Relaxed structures from a DFT study of HI adsorbed on Si-terminated tetragonal MoSi2(112)

They can include metastable forms and reference structures, such as a clean host or a free molecule. Learned potentials proposed many of the starting structures, and made any amorphous part.

A slab (HIMo24Si60), relaxed in rev-vdW-DF2 with the first 48 atoms held:
86
Lattice="12.8556 0 0 -3.222 9.6417 0 0 0 25" pbc="T T F"
Si 3.178 3.18 6
Si 9.606 3.18 6
Si -0.039 6.394 6
Si 6.389 6.394 6
Si 3.172 9.608 6
Si 9.6 9.608 6
Si 5.609 2.397 6.673
Si 12.036 2.397 6.673
Si 2.392 5.611 6.673
Si 8.82 5.611 6.673
Si -0.825 8.825 6.673
Si 5.603 8.825 6.673
Mo 1.581 1.583 7.321
Mo 8.009 1.583 7.321
Mo 4.793 4.797 7.321
Mo 11.22 4.797 7.321
Mo 1.576 8.011 7.321
Mo 8.004 8.011 7.321
Si 3.982 0.769 7.968
Si 10.41 0.769 7.968
Si 0.765 3.983 7.968
Si 7.193 3.983 7.968
Si 3.977 7.197 7.968
Si 10.404 7.197 7.968
Si 3.196 3.199 8.641
Si 9.624 3.199 8.641
Si -0.02 6.413 8.641
Si 6.407 6.413 8.641
Si 3.191 9.627 8.641
Si 9.619 9.627 8.641
Mo 5.597 2.385 9.289
Mo 12.024 2.385 9.289
Mo 2.38 5.599 9.289
Mo 8.808 5.599 9.289
Mo -0.836 8.813 9.289
Mo 5.591 8.813 9.289
Si 1.57 1.571 9.937
Si 7.997 1.571 9.937
Si 4.781 4.785 9.937
Si 11.209 4.785 9.937
Si 1.564 7.999 9.937
Si 7.992 7.999 9.937
Si 4 0.787 10.609
Si 10.428 0.787 10.609
Si 0.784 4.001 10.609
Si 7.212 4.001 10.609
Si 3.995 7.215 10.609
Si 10.423 7.215 10.609
Mo 3.194 3.194 11.255
Mo 9.619 3.189 11.258
Mo -0.029 6.411 11.26
Mo 6.401 6.404 11.262
Mo 3.191 9.616 11.255
Mo 9.614 9.62 11.262
Si 5.611 2.402 11.842
Si 12.041 2.402 11.849
Si 2.394 5.619 11.841
Si 8.817 5.617 11.845
Si 5.597 8.834 11.845
Si -0.821 8.828 11.86
Si 8.016 1.569 12.732
Si 4.796 4.785 12.726
Si 11.239 4.776 12.742
Si 8.015 7.996 12.728
Si 1.59 1.573 12.768
Si 1.568 8.012 12.754
Mo 4.015 0.794 13.143
Mo 10.453 0.804 13.165
Mo 0.802 4.014 13.152
Mo 7.236 4.017 13.17
Mo 4.012 7.232 13.172
Mo 10.438 7.229 13.164
Si 3.207 3.143 13.86
Si 9.654 3.132 13.853
Si 6.422 6.349 13.862
Si -0.028 6.388 13.854
Si 3.2 9.576 13.858
Si 9.646 9.578 13.851
Si 5.752 2.32 14.299
Si 2.516 5.547 14.299
Si 9.06 5.499 14.305
Si 5.836 8.721 14.305
Si -0.611 2.301 14.439
Si -0.665 8.76 14.477
H -0.717 8.767 15.984
I -0.634 2.411 16.952

A slab (HIMo24Si60), relaxed in rev-vdW-DF2 with the first 48 atoms held:
86
Lattice="12.8556 0 0 -3.222 9.6417 0 0 0 25" pbc="T T F"
Si 3.178 3.18 6
Si 9.606 3.18 6
Si -0.039 6.394 6
Si 6.389 6.394 6
Si 3.172 9.608 6
Si 9.6 9.608 6
Si 5.609 2.397 6.673
Si 12.036 2.397 6.673
Si 2.392 5.611 6.673
Si 8.82 5.611 6.673
Si -0.825 8.825 6.673
Si 5.603 8.825 6.673
Mo 1.581 1.583 7.321
Mo 8.009 1.583 7.321
Mo 4.793 4.797 7.321
Mo 11.22 4.797 7.321
Mo 1.576 8.011 7.321
Mo 8.004 8.011 7.321
Si 3.982 0.769 7.968
Si 10.41 0.769 7.968
Si 0.765 3.983 7.968
Si 7.193 3.983 7.968
Si 3.977 7.197 7.968
Si 10.404 7.197 7.968
Si 3.196 3.199 8.641
Si 9.624 3.199 8.641
Si -0.02 6.413 8.641
Si 6.407 6.413 8.641
Si 3.191 9.627 8.641
Si 9.619 9.627 8.641
Mo 5.597 2.385 9.289
Mo 12.024 2.385 9.289
Mo 2.38 5.599 9.289
Mo 8.808 5.599 9.289
Mo -0.836 8.813 9.289
Mo 5.591 8.813 9.289
Si 1.57 1.571 9.937
Si 7.997 1.571 9.937
Si 4.781 4.785 9.937
Si 11.209 4.785 9.937
Si 1.564 7.999 9.937
Si 7.992 7.999 9.937
Si 4 0.787 10.609
Si 10.428 0.787 10.609
Si 0.784 4.001 10.609
Si 7.212 4.001 10.609
Si 3.995 7.215 10.609
Si 10.423 7.215 10.609
Mo 3.197 3.188 11.255
Mo 9.619 3.193 11.261
Mo -0.023 6.408 11.255
Mo 6.402 6.403 11.258
Mo 3.184 9.618 11.261
Mo 9.61 9.626 11.26
Si 5.602 2.406 11.845
Si 2.395 5.616 11.842
Si 8.825 5.616 11.848
Si -0.822 8.833 11.841
Si 5.601 8.831 11.845
Si 12.039 2.4 11.86
Si 8.02 1.569 12.727
Si 4.799 4.784 12.733
Si 1.58 7.999 12.725
Si 8.021 7.99 12.743
Si 1.574 1.585 12.753
Si 11.228 4.788 12.77
Mo 0.798 4.009 13.144
Mo 4.018 0.804 13.172
Mo 10.443 0.802 13.165
Mo 7.236 4.017 13.165
Mo -2.415 7.229 13.153
Mo 4.019 7.231 13.171
Si 3.206 3.15 13.858
Si 9.65 3.152 13.851
Si 6.438 6.347 13.853
Si -0.01 6.359 13.859
Si 3.206 9.566 13.861
Si 9.609 9.603 13.854
Si 5.837 2.297 14.306
Si 2.53 5.538 14.299
Si 5.84 8.717 14.305
Si -0.702 8.763 14.298
Si 9.025 5.517 14.439
Si -0.659 2.331 14.477
H -0.714 2.343 15.984
I 9.004 5.62 16.952

A slab (HIMo24Si60), relaxed in rev-vdW-DF2 with the first 48 atoms held:
86
Lattice="12.8556 0 0 -3.222 9.6417 0 0 0 25" pbc="T T F"
Si 3.178 3.18 6
Si 9.606 3.18 6
Si -0.039 6.394 6
Si 6.389 6.394 6
Si 3.172 9.608 6
Si 9.6 9.608 6
Si 5.609 2.397 6.673
Si 12.036 2.397 6.673
Si 2.392 5.611 6.673
Si 8.82 5.611 6.673
Si -0.825 8.825 6.673
Si 5.603 8.825 6.673
Mo 1.581 1.583 7.321
Mo 8.009 1.583 7.321
Mo 4.793 4.797 7.321
Mo 11.22 4.797 7.321
Mo 1.576 8.011 7.321
Mo 8.004 8.011 7.321
Si 3.982 0.769 7.968
Si 10.41 0.769 7.968
Si 0.765 3.983 7.968
Si 7.193 3.983 7.968
Si 3.977 7.197 7.968
Si 10.404 7.197 7.968
Si 3.196 3.199 8.641
Si 9.624 3.199 8.641
Si -0.02 6.413 8.641
Si 6.407 6.413 8.641
Si 3.191 9.627 8.641
Si 9.619 9.627 8.641
Mo 5.597 2.385 9.289
Mo 12.024 2.385 9.289
Mo 2.38 5.599 9.289
Mo 8.808 5.599 9.289
Mo -0.836 8.813 9.289
Mo 5.591 8.813 9.289
Si 1.57 1.571 9.937
Si 7.997 1.571 9.937
Si 4.781 4.785 9.937
Si 11.209 4.785 9.937
Si 1.564 7.999 9.937
Si 7.992 7.999 9.937
Si 4 0.787 10.609
Si 10.428 0.787 10.609
Si 0.784 4.001 10.609
Si 7.212 4.001 10.609
Si 3.995 7.215 10.609
Si 10.423 7.215 10.609
Mo 3.187 3.197 11.26
Mo 9.617 3.19 11.261
Mo -0.025 6.407 11.261
Mo 6.408 6.402 11.255
Mo 3.188 9.622 11.254
Mo 9.613 9.617 11.258
Si 5.612 2.405 11.841
Si 12.034 2.403 11.845
Si 8.814 5.62 11.845
Si -0.82 8.83 11.848
Si 5.606 8.83 11.842
Si 2.394 5.614 11.859
Si 1.599 1.563 12.743
Si 8.012 1.572 12.727
Si 11.231 4.783 12.728
Si 8.01 7.998 12.734
Si 4.784 4.799 12.755
Si 1.584 8.003 12.768
Mo 4.009 7.223 13.144
Mo 4.018 0.801 13.153
Mo 10.451 0.804 13.171
Mo 0.798 4.016 13.165
Mo 7.229 4.018 13.172
Mo -2.408 7.231 13.165
Si 0.005 6.367 13.849
Si 9.639 3.139 13.861
Si 3.185 3.177 13.854
Si 6.415 6.365 13.858
Si 3.201 9.575 13.859
Si 9.648 9.562 13.854
Si -0.584 2.289 14.305
Si 5.725 2.341 14.299
Si 9.045 5.514 14.306
Si 5.738 8.755 14.299
Si -0.621 8.733 14.441
Si 2.545 5.553 14.476
H 2.494 5.559 15.983
I -0.649 8.827 16.954

A slab (HIMo24Si60), relaxed in rev-vdW-DF2 with the first 48 atoms held:
86
Lattice="12.8556 0 0 -3.222 9.6417 0 0 0 25" pbc="T T F"
Si 3.178 3.18 6
Si 9.606 3.18 6
Si -0.039 6.394 6
Si 6.389 6.394 6
Si 3.172 9.608 6
Si 9.6 9.608 6
Si 5.609 2.397 6.673
Si 12.036 2.397 6.673
Si 2.392 5.611 6.673
Si 8.82 5.611 6.673
Si -0.825 8.825 6.673
Si 5.603 8.825 6.673
Mo 1.581 1.583 7.321
Mo 8.009 1.583 7.321
Mo 4.793 4.797 7.321
Mo 11.22 4.797 7.321
Mo 1.576 8.011 7.321
Mo 8.004 8.011 7.321
Si 3.982 0.769 7.968
Si 10.41 0.769 7.968
Si 0.765 3.983 7.968
Si 7.193 3.983 7.968
Si 3.977 7.197 7.968
Si 10.404 7.197 7.968
Si 3.196 3.199 8.641
Si 9.624 3.199 8.641
Si -0.02 6.413 8.641
Si 6.407 6.413 8.641
Si 3.191 9.627 8.641
Si 9.619 9.627 8.641
Mo 5.597 2.385 9.289
Mo 12.024 2.385 9.289
Mo 2.38 5.599 9.289
Mo 8.808 5.599 9.289
Mo -0.836 8.813 9.289
Mo 5.591 8.813 9.289
Si 1.57 1.571 9.937
Si 7.997 1.571 9.937
Si 4.781 4.785 9.937
Si 11.209 4.785 9.937
Si 1.564 7.999 9.937
Si 7.992 7.999 9.937
Si 4 0.787 10.609
Si 10.428 0.787 10.609
Si 0.784 4.001 10.609
Si 7.212 4.001 10.609
Si 3.995 7.215 10.609
Si 10.423 7.215 10.609
Mo 3.189 3.19 11.264
Mo 9.617 3.189 11.263
Mo -0.029 6.402 11.26
Mo 6.4 6.403 11.264
Mo 3.183 9.617 11.26
Mo 9.611 9.617 11.262
Si 12.036 2.404 11.85
Si 2.388 5.622 11.843
Si 5.603 8.832 11.849
Si 5.609 2.402 11.852
Si 8.82 5.618 11.851
Si -0.825 8.831 11.851
Si 1.592 1.569 12.728
Si 8.021 1.571 12.728
Si 4.807 4.782 12.723
Si 11.231 4.785 12.731
Si 1.585 7.996 12.732
Si 8.015 7.998 12.731
Mo 4.027 0.807 13.165
Mo 10.453 0.809 13.167
Mo 0.81 4.023 13.169
Mo 7.236 4.022 13.168
Mo -2.408 7.236 13.168
Mo 4.019 7.237 13.168
Si 3.225 3.136 13.862
Si 9.65 3.15 13.861
Si 0.008 6.36 13.859
Si 6.432 6.362 13.863
Si 3.216 9.576 13.858
Si 9.646 9.576 13.861
Si -0.598 2.298 14.324
Si 5.836 2.29 14.331
Si 2.637 5.486 14.306
Si 9.037 5.515 14.327
Si -0.592 8.717 14.328
Si 5.825 8.727 14.324
I 2.646 7.694 17.076
H 2.129 8.182 18.562

A slab (HIMo24Si60), relaxed in rev-vdW-DF2 with the first 48 atoms held:
86
Lattice="12.8556 0 0 -3.222 9.6417 0 0 0 25" pbc="T T F"
Si 3.178 3.18 6
Si 9.606 3.18 6
Si -0.039 6.394 6
Si 6.389 6.394 6
Si 3.172 9.608 6
Si 9.6 9.608 6
Si 5.609 2.397 6.673
Si 12.036 2.397 6.673
Si 2.392 5.611 6.673
Si 8.82 5.611 6.673
Si -0.825 8.825 6.673
Si 5.603 8.825 6.673
Mo 1.581 1.583 7.321
Mo 8.009 1.583 7.321
Mo 4.793 4.797 7.321
Mo 11.22 4.797 7.321
Mo 1.576 8.011 7.321
Mo 8.004 8.011 7.321
Si 3.982 0.769 7.968
Si 10.41 0.769 7.968
Si 0.765 3.983 7.968
Si 7.193 3.983 7.968
Si 3.977 7.197 7.968
Si 10.404 7.197 7.968
Si 3.196 3.199 8.641
Si 9.624 3.199 8.641
Si -0.02 6.413 8.641
Si 6.407 6.413 8.641
Si 3.191 9.627 8.641
Si 9.619 9.627 8.641
Mo 5.597 2.385 9.289
Mo 12.024 2.385 9.289
Mo 2.38 5.599 9.289
Mo 8.808 5.599 9.289
Mo -0.836 8.813 9.289
Mo 5.591 8.813 9.289
Si 1.57 1.571 9.937
Si 7.997 1.571 9.937
Si 4.781 4.785 9.937
Si 11.209 4.785 9.937
Si 1.564 7.999 9.937
Si 7.992 7.999 9.937
Si 4 0.787 10.609
Si 10.428 0.787 10.609
Si 0.784 4.001 10.609
Si 7.212 4.001 10.609
Si 3.995 7.215 10.609
Si 10.423 7.215 10.609
Mo 3.191 3.193 11.261
Mo 9.624 3.188 11.255
Mo -0.026 6.404 11.258
Mo 6.405 6.408 11.255
Mo 3.182 9.625 11.26
Mo 9.612 9.618 11.261
Si 12.03 2.406 11.845
Si 2.397 5.616 11.848
Si 8.822 5.617 11.842
Si -0.827 8.831 11.844
Si 5.606 8.833 11.841
Si 5.611 2.4 11.859
Si 1.592 1.569 12.727
Si 11.226 4.784 12.733
Si 1.593 7.991 12.743
Si 8.007 8 12.726
Si 8.001 1.586 12.755
Si 4.801 4.788 12.769
Mo 7.225 4.01 13.144
Mo 4.015 0.802 13.165
Mo 10.445 0.804 13.172
Mo 0.808 4.018 13.165
Mo -2.409 7.231 13.171
Mo 4.012 7.229 13.153
Si 3.221 3.154 13.85
Si 9.632 3.151 13.858
Si 0.009 6.348 13.853
Si 6.417 6.362 13.86
Si 3.18 9.606 13.854
Si 9.633 9.566 13.861
Si -0.592 2.298 14.306
Si 8.956 5.54 14.299
Si -0.589 8.718 14.305
Si 5.72 8.769 14.299
Si 2.592 5.522 14.44
Si 5.76 2.341 14.477
H 5.707 2.347 15.984
I 2.569 5.617 16.953
